Relaxed surfaces of Hf2Si (I4/mcm)

Miller indices refer to the conventional cell with roughly a = 6.6 Å, c = 5.2 Å. A slab's termination, or an adsorbate's site, needn't be the most stable one. Unless it was free, the lattice is the bulk crystal's, which may come from another functional.

A (101) slab (16 Hf and 8 Si atoms), relaxed in r2SCAN:
24
Lattice="5.3084 0 0 1.2597 5.1568 0 0 0 29.9685" pbc="T T F"
Hf 4.554 4.822 7.642
Si 0.652 0.475 7.807
Hf 1.979 2.882 8.336
Hf 4.566 2.28 9.486
Si 5.977 4.669 9.921
Hf 2.07 0.289 10.263
Hf 2.026 2.898 11.569
Si 4.689 3.667 11.932
Hf 4.799 0.905 12.323
Hf 2.034 0.289 13.589
Si 3.417 2.681 13.975
Hf 6.073 3.464 14.347
Hf 4.813 0.916 15.621
Si 2.161 1.698 15.994
Hf 3.544 4.09 16.38
Hf 6.087 3.474 17.646
Si 0.889 0.712 18.036
Hf 3.552 1.481 18.399
Hf 3.508 4.091 19.706
Si 6.169 4.867 20.048
Hf 1.012 2.099 20.483
Hf 3.599 1.497 21.632
Si 4.926 3.905 22.161
Hf 2.284 4.714 22.326

A (211) slab (20 Hf and 10 Si atoms), relaxed in r2SCAN:
30
Lattice="5.3084 0 0 1.5293 8.2094 0 0 0 26.478" pbc="T T F"
Si 2.282 7.231 7.506
Hf 4.775 3.552 7.885
Hf 2.049 1.475 8.101
Hf 4.847 6.788 8.227
Hf 2.08 4.705 8.575
Si 4.719 0.885 8.684
Si 3.415 2.798 10.084
Hf 2.293 7.255 10.309
Hf 4.831 5.14 10.621
Hf 0.759 2.316 10.731
Hf 3.311 0.203 11.055
Si 2.173 4.653 11.344
Si 6.205 6.525 12.611
Hf 3.545 2.766 12.851
Hf 0.773 0.66 13.153
Hf 3.546 6.041 13.325
Hf 0.773 3.935 13.627
Si 3.421 0.176 13.867
Si 2.145 2.048 15.134
Hf 6.315 6.498 15.423
Hf 3.559 4.385 15.747
Hf 4.796 1.561 15.857
Hf 3.555 7.655 16.169
Si 0.903 3.903 16.394
Si 4.908 5.816 17.794
Hf 2.239 1.996 17.903
Hf 6.309 8.123 18.251
Hf 2.269 5.226 18.377
Hf 4.852 3.149 18.593
Si 3.565 7.679 18.972

A (110) slab (12 Hf and 6 Si atoms), relaxed in r2SCAN with the first 6 atoms held:
18
Lattice="5.1719 0 0 2.5859 4.636 0 0 0 27.4537" pbc="T T F"
Hf 5.172 0.864 12.136
Hf 5.172 3.772 12.136
Hf 2.586 2.318 13.59
Si 1.293 0 14.454
Si 3.879 0 14.454
Hf 5.172 2.318 15.318
Hf 2.586 0.882 7.622
Hf 2.586 3.754 7.622
Hf 5.172 2.318 8.813
Si 1.293 0 9.831
Si 3.879 0 9.831
Hf 2.586 2.318 10.639
Hf 2.586 0.86 16.786
Hf 2.586 3.776 16.786
Hf 5.172 2.318 18.232
Si 1.293 0 19.114
Si 3.879 0 19.114
Hf 2.586 2.318 19.741

A (112) slab (20 Hf and 10 Si atoms), relaxed in r2SCAN:
30
Lattice="5.3084 0 0 0 9.2719 0 0 0 25.4503" pbc="T T F"
Hf 1.99 2.318 7.711
Si 0.666 0.027 8.094
Si 0.666 4.609 8.094
Hf 3.328 5.372 8.281
Hf 3.328 8.536 8.281
Hf 4.587 2.318 8.992
Hf 0.732 6.954 9.573
Hf 2.058 0.859 10.461
Hf 2.058 3.777 10.461
Si 4.716 4.648 10.491
Si 4.716 9.26 10.491
Hf 3.281 6.954 11.112
Hf 4.797 2.318 12.015
Si 3.419 4.657 12.725
Hf 0.765 5.516 12.725
Hf 0.765 8.392 12.725
Si 3.419 9.251 12.725
Hf 2.04 2.318 13.435
Hf 3.556 6.954 14.339
Hf 4.779 0.859 14.989
Hf 4.779 3.777 14.989
Si 2.122 4.648 14.959
Si 2.122 9.26 14.959
Hf 0.797 6.954 15.877
Hf 2.251 2.318 16.459
Hf 3.509 5.372 17.169
Hf 3.509 8.536 17.169
Si 0.864 0.027 17.356
Si 0.864 4.609 17.356
Hf 4.847 2.318 17.739

A (001) slab (20 Hf and 10 Si atoms), relaxed in r2SCAN with the first 12 atoms held:
30
Lattice="6.5563 0 0 0 6.5563 0 0 0 26.6368" pbc="T T F"
Si 0 0 11.379
Si 3.278 3.278 11.379
Hf 4.306 1.028 12.672
Hf 1.028 2.25 12.672
Hf 5.528 4.306 12.672
Hf 2.25 5.528 12.672
Si 0 0 13.965
Si 3.278 3.278 13.965
Hf 2.25 1.028 15.258
Hf 5.528 2.25 15.258
Hf 1.028 4.306 15.258
Hf 4.306 5.528 15.258
Hf 4.317 1.039 7.565
Hf 1.039 2.239 7.565
Hf 5.517 4.317 7.565
Hf 2.239 5.517 7.565
Si 0 0 8.723
Si 3.278 3.278 8.723
Hf 2.246 1.032 10.045
Hf 5.525 2.246 10.045
Hf 1.032 4.31 10.045
Hf 4.31 5.525 10.045
Si 0 0 16.547
Si 3.278 3.278 16.547
Hf 4.363 1.085 17.823
Hf 1.085 2.193 17.823
Hf 5.471 4.363 17.823
Hf 2.193 5.471 17.823
Si 0 0 18.973
Si 3.278 3.278 18.973

A (312) slab (28 Hf and 14 Si atoms), relaxed in r2SCAN:
42
Lattice="5.3084 0 0 0.2695 12.945 0 0 0 25.911" pbc="T T F"
Hf 3.358 3.243 7.639
Hf 0.793 5.226 7.772
Si 0.685 2.511 8.06
Si 3.541 8.935 8.101
Hf 3.392 6.236 8.658
Hf 0.798 8.368 8.722
Hf 4.818 11.219 9.149
Hf 1.97 0.417 9.316
Si 2.192 10.553 9.598
Si 4.737 4.093 9.785
Hf 4.555 1.349 10.204
Hf 2.087 3.489 10.315
Hf 0.811 6.296 10.749
Hf 3.563 8.433 10.857
Si 3.468 5.681 11.363
Si 0.879 12.144 11.351
Hf 0.804 9.418 11.795
Hf 3.527 11.543 11.909
Hf 2.016 1.386 12.346
Hf 4.803 3.521 12.47
Si 4.668 0.77 12.937
Si 2.169 7.279 12.974
Hf 2.035 4.528 13.441
Hf 4.822 6.662 13.565
Hf 3.58 9.451 14.002
Hf 0.994 11.575 14.116
Si 3.37 2.368 14.547
Si 0.92 8.849 14.56
Hf 3.544 12.56 15.054
Hf 0.718 1.753 15.162
Hf 4.751 4.56 15.596
Hf 2.282 6.699 15.707
Si 2.1 3.956 16.126
Si 4.915 10.441 16.313
Hf 4.867 7.632 16.595
Hf 2.289 9.774 16.762
Hf 1.001 12.625 17.189
Hf 3.445 1.813 17.253
Si 3.566 12.059 17.81
Si 0.844 5.537 17.851
Hf 0.736 2.822 18.138
Hf 3.48 4.806 18.272

A (332) slab (32 Hf and 16 Si atoms), relaxed in r2SCAN:
48
Lattice="9.0375 0 0 0 9.2719 0 0 0 24.442" pbc="T T F"
Si 7.857 4.707 7.55
Si 7.857 9.201 7.55
Hf 6.233 6.954 7.577
Hf 3.218 5.539 7.731
Hf 3.218 8.369 7.731
Hf 0.288 6.954 7.782
Si 5.591 0.036 8.828
Si 5.591 4.6 8.828
Hf 1.042 0.782 8.93
Hf 3.906 2.318 8.85
Hf 7.148 2.318 8.86
Hf 1.042 3.854 8.93
Hf 7.851 5.507 10.227
Hf 1.816 6.954 10.204
Hf 7.851 8.4 10.227
Si 3.343 0.007 10.269
Si 3.343 4.629 10.269
Hf 4.876 6.954 10.278
Hf 8.595 2.318 11.434
Hf 5.632 0.877 11.515
Hf 5.632 3.759 11.515
Hf 2.661 2.318 11.625
Si 1.109 4.64 11.584
Si 1.109 9.267 11.584
Hf 6.377 6.954 12.817
Si 7.928 0.004 12.858
Si 7.928 4.631 12.858
Hf 3.406 5.513 12.927
Hf 3.406 8.395 12.927
Hf 0.442 6.954 13.008
Hf 1.187 0.871 14.215
Hf 4.162 2.318 14.164
Hf 7.221 2.318 14.238
Hf 1.187 3.764 14.215
Si 5.695 4.643 14.173
Si 5.695 9.265 14.173
Hf 7.996 5.418 15.512
Hf 7.996 8.49 15.512
Si 3.446 4.672 15.614
Hf 1.889 6.954 15.582
Hf 5.131 6.954 15.592
Si 3.446 9.236 15.614
Hf 5.819 0.903 16.711
Hf 8.749 2.318 16.66
Hf 5.819 3.733 16.711
Si 1.18 0.071 16.892
Hf 2.805 2.318 16.865
Si 1.18 4.565 16.892

A (111) slab (48 Hf and 24 Si atoms), relaxed in r2SCAN:
72
Lattice="9.2719 0 0 0 13.8911 0 0 0 25.3563" pbc="T T F"
Hf 0.884 4.65 7.719
Hf 3.752 4.65 7.719
Hf 2.318 7.466 8.233
Si 4.652 2.129 8.305
Si 9.256 2.129 8.305
Si 0.075 8.955 8.305
Si 4.561 8.955 8.305
Hf 6.954 0.774 8.354
Hf 2.318 10.549 8.582
Hf 6.954 3.737 8.651
Hf 5.429 6.533 9.27
Hf 8.479 6.533 9.27
Hf 0.821 13.518 9.285
Hf 3.815 13.518 9.285
Hf 2.318 2.509 9.742
Hf 6.954 9.404 9.728
Si 4.662 10.938 9.935
Si 9.246 10.938 9.935
Si 4.649 4.029 10.174
Si 9.259 4.029 10.174
Hf 2.318 5.522 10.359
Hf 6.954 12.553 10.381
Hf 0.883 8.482 10.938
Hf 3.753 8.482 10.938
Hf 5.501 1.516 10.962
Hf 8.406 1.516 10.962
Hf 2.318 11.399 11.489
Hf 6.954 4.454 11.644
Si 0.006 5.96 11.845
Si 4.63 5.96 11.845
Si 0.008 12.93 11.829
Si 4.628 12.93 11.829
Hf 2.318 0.586 11.997
Hf 6.954 7.528 11.993
Hf 5.505 10.411 12.589
Hf 8.402 10.411 12.589
Hf 0.869 3.48 12.768
Hf 3.766 3.48 12.768
Hf 2.318 6.363 13.364
Hf 6.954 13.305 13.359
Si 4.644 0.961 13.528
Si 9.264 0.961 13.528
Si 4.642 7.931 13.512
Si 9.266 7.931 13.512
Hf 2.318 9.438 13.712
Hf 6.954 2.492 13.867
Hf 5.519 5.409 14.418
Hf 8.389 5.409 14.418
Hf 0.865 12.375 14.394
Hf 3.77 12.375 14.394
Hf 2.318 1.339 14.976
Hf 6.954 8.369 14.998
Si 0.013 9.863 15.182
Si 4.623 9.863 15.182
Si 0.026 2.953 15.421
Si 4.61 2.953 15.421
Hf 2.318 4.487 15.628
Hf 6.954 11.382 15.614
Hf 5.457 0.373 16.072
Hf 8.451 0.373 16.072
Hf 0.793 7.358 16.087
Hf 3.843 7.358 16.087
Hf 2.318 10.154 16.705
Hf 6.954 3.342 16.774
Hf 2.318 13.117 17.003
Si 4.711 4.936 17.052
Si 9.197 4.936 17.052
Hf 6.954 6.425 17.124
Si 0.016 11.762 17.051
Si 4.62 11.762 17.051
Hf 5.52 9.241 17.637
Hf 8.388 9.241 17.637

A (321) slab (24 Hf and 12 Si atoms), relaxed in r2SCAN with the first 15 atoms held:
36
Lattice="5.3084 0 0 -0.9902 12.2065 0 0 0 25.1328" pbc="T T F"
Hf 2.024 2.477 10.712
Si 3.419 4.894 10.771
Hf 1.024 11.387 10.931
Hf 4.554 0.491 11.469
Si 2.159 6.984 11.629
Hf 3.554 9.401 11.687
Hf -0.495 6.656 12.428
Si 0.899 9.073 12.487
Hf 4.803 3.359 12.646
Hf 2.035 4.669 13.184
Si -0.36 11.162 13.344
Hf 2.024 1.373 13.403
Hf 2.294 10.834 14.143
Si 4.679 1.045 14.202
Hf 2.284 7.537 14.362
Hf 0.689 3.026 7.711
Hf 3.271 4.213 8.164
Si 1.032 10.808 8.194
Hf 3.304 1.146 8.269
Si 0.657 0.646 9.005
Hf 3.591 10.507 9.002
Hf 3.558 7.242 9.309
Hf 0.831 8.571 9.776
Hf 0.761 5.265 9.861
Si 4.675 2.807 9.99
Hf -0.513 8.846 14.878
Si 3.442 3.142 15.096
Hf 4.823 5.561 15.161
Hf 0.796 2.712 15.839
Si 2.163 5.2 15.951
Hf -0.275 11.714 16.036
Hf 3.327 0.747 16.488
Si 0.842 7.375 16.807
Hf 2.216 9.742 16.819
Hf 3.512 7.135 17.39
Si -0.501 9.498 17.604

A (103) slab (28 Hf and 14 Si atoms), relaxed in r2SCAN:
42
Lattice="6.5563 0 0 -3.2781 10.1687 0 0 0 26.148" pbc="T T F"
Hf 1.095 2.105 7.671
Si -0.01 6.776 7.757
Hf 4.243 1.002 7.997
Si 3.274 3.461 8.438
Hf -1.077 9.201 8.401
Hf 2.186 8.059 8.689
Hf 4.351 5.939 9.154
Si -0.02 0.308 9.301
Hf 1.07 4.855 9.418
Hf 5.549 2.821 9.971
Si -0.019 7.324 10.128
Hf 2.227 1.629 10.33
Hf 1.02 9.806 10.83
Si 3.273 4.141 10.964
Hf -2.259 8.63 11.131
Hf 2.235 6.646 11.609
Si -0.011 0.978 11.838
Hf -1.027 5.469 11.922
Hf 1.035 3.504 12.493
Si -0.006 7.977 12.691
Hf 4.306 2.32 12.805
Hf 2.251 0.31 13.343
Si 3.284 4.822 13.457
Hf 2.243 9.295 13.655
Hf -2.251 7.33 14.226
Si 0.011 1.652 14.31
Hf 1.043 6.153 14.539
Hf -1.019 4.169 15.017
Si 0.005 8.658 15.184
Hf 2.258 2.993 15.318
Hf 4.329 1.002 15.818
Si 3.297 5.475 16.02
Hf -2.271 9.978 16.177
Hf 2.208 7.944 16.73
Si 0.02 2.323 16.847
Hf -1.073 6.86 16.994
Hf 1.092 4.74 17.459
Hf 4.355 3.598 17.747
Si 0.004 9.338 17.71
Hf 2.314 1.629 18.151
Si 3.288 6.023 18.391
Hf 5.461 0.526 18.477

A (321) slab (48 Hf and 24 Si atoms), relaxed in r2SCAN:
72
Lattice="5.3084 0 0 -1.9803 24.4129 0 0 0 25.8307" pbc="T T F"
Hf 0.658 3.064 7.794
Si 1.078 10.668 8.218
Si 0.032 23.045 8.213
Hf 3.298 1.178 8.325
Hf 3.239 4.236 8.278
Hf 2.388 13.037 8.375
Si -0.242 12.783 8.937
Si 0.654 0.661 9.033
Hf 3.661 10.431 9.026
Hf 2.593 22.74 9.006
Hf 2.51 19.542 9.292
Hf 3.573 7.186 9.421
Si 3.692 15.047 9.745
Hf 0.85 8.49 9.843
Hf -0.179 20.785 9.763
Hf -0.258 17.562 9.913
Hf 0.75 5.247 9.971
Si 4.651 2.818 10.088
Hf 1.031 14.671 10.556
Si 2.396 17.113 10.612
Hf 1.989 2.485 10.763
Si 3.406 4.866 10.918
Hf 1.089 11.351 10.926
Hf 0.044 23.616 10.964
Hf 3.614 12.706 11.341
Hf 4.567 0.473 11.481
Si 1.152 19.216 11.604
Si 2.152 6.942 11.742
Hf 3.585 9.338 11.725
Hf 2.572 21.615 11.68
Hf -1.503 18.869 12.34
Hf -0.498 6.638 12.506
Si 0.918 9.055 12.543
Hf 3.788 15.592 12.49
Si -0.088 21.279 12.485
Hf 4.813 3.345 12.786
Hf 1.034 16.889 13.045
Hf 2.059 4.643 13.34
Si -0.379 11.179 13.288
Hf 1.037 13.596 13.325
Si -1.353 23.369 13.345
Hf 2.042 1.366 13.491
Hf 2.262 10.897 14.106
Si 3.695 13.292 14.089
Si 4.695 1.019 14.227
Hf 1.295 23.032 14.151
Hf 1.28 19.761 14.35
Hf 2.233 7.529 14.489
Hf -0.55 8.884 14.905
Si 2.442 15.368 14.913
Hf -1.485 21.032 14.867
Hf 3.859 17.75 15.068
Si 3.451 3.121 15.218
Hf 4.817 5.563 15.274
Si 1.197 17.417 15.743
Hf 0.797 2.673 15.918
Hf -0.21 14.987 15.86
Hf -0.311 11.745 15.988
Si 2.156 5.188 16.086
Hf -1.262 23.862 16.068
Hf 2.275 13.048 16.41
Hf 3.337 0.693 16.538
Hf 2.187 9.803 16.804
Si -0.115 19.573 16.797
Hf 1.274 21.908 16.825
Si 0.781 7.452 16.894
Hf 3.459 7.197 17.455
Hf 2.549 19.057 17.506
Si -0.538 9.566 17.613
Hf 2.609 15.999 17.553
Si -1.473 21.603 17.618
Hf -0.119 17.17 18.037
